Relaxed crystal structures

TaCr2C2As (P63/mmc), relaxed in r2SCAN:
{"group": "P6_3/mmc", "cell": {"a": 3.144, "c": 16.372}, "sites": [["Ta", "2a", 0, 0, 0], ["Cr", "4f", "1/3", "2/3", 0.1391], ["As", "2b", 0, 0, 0.25], ["C", "4f", "1/3", "2/3", 0.5802]]}
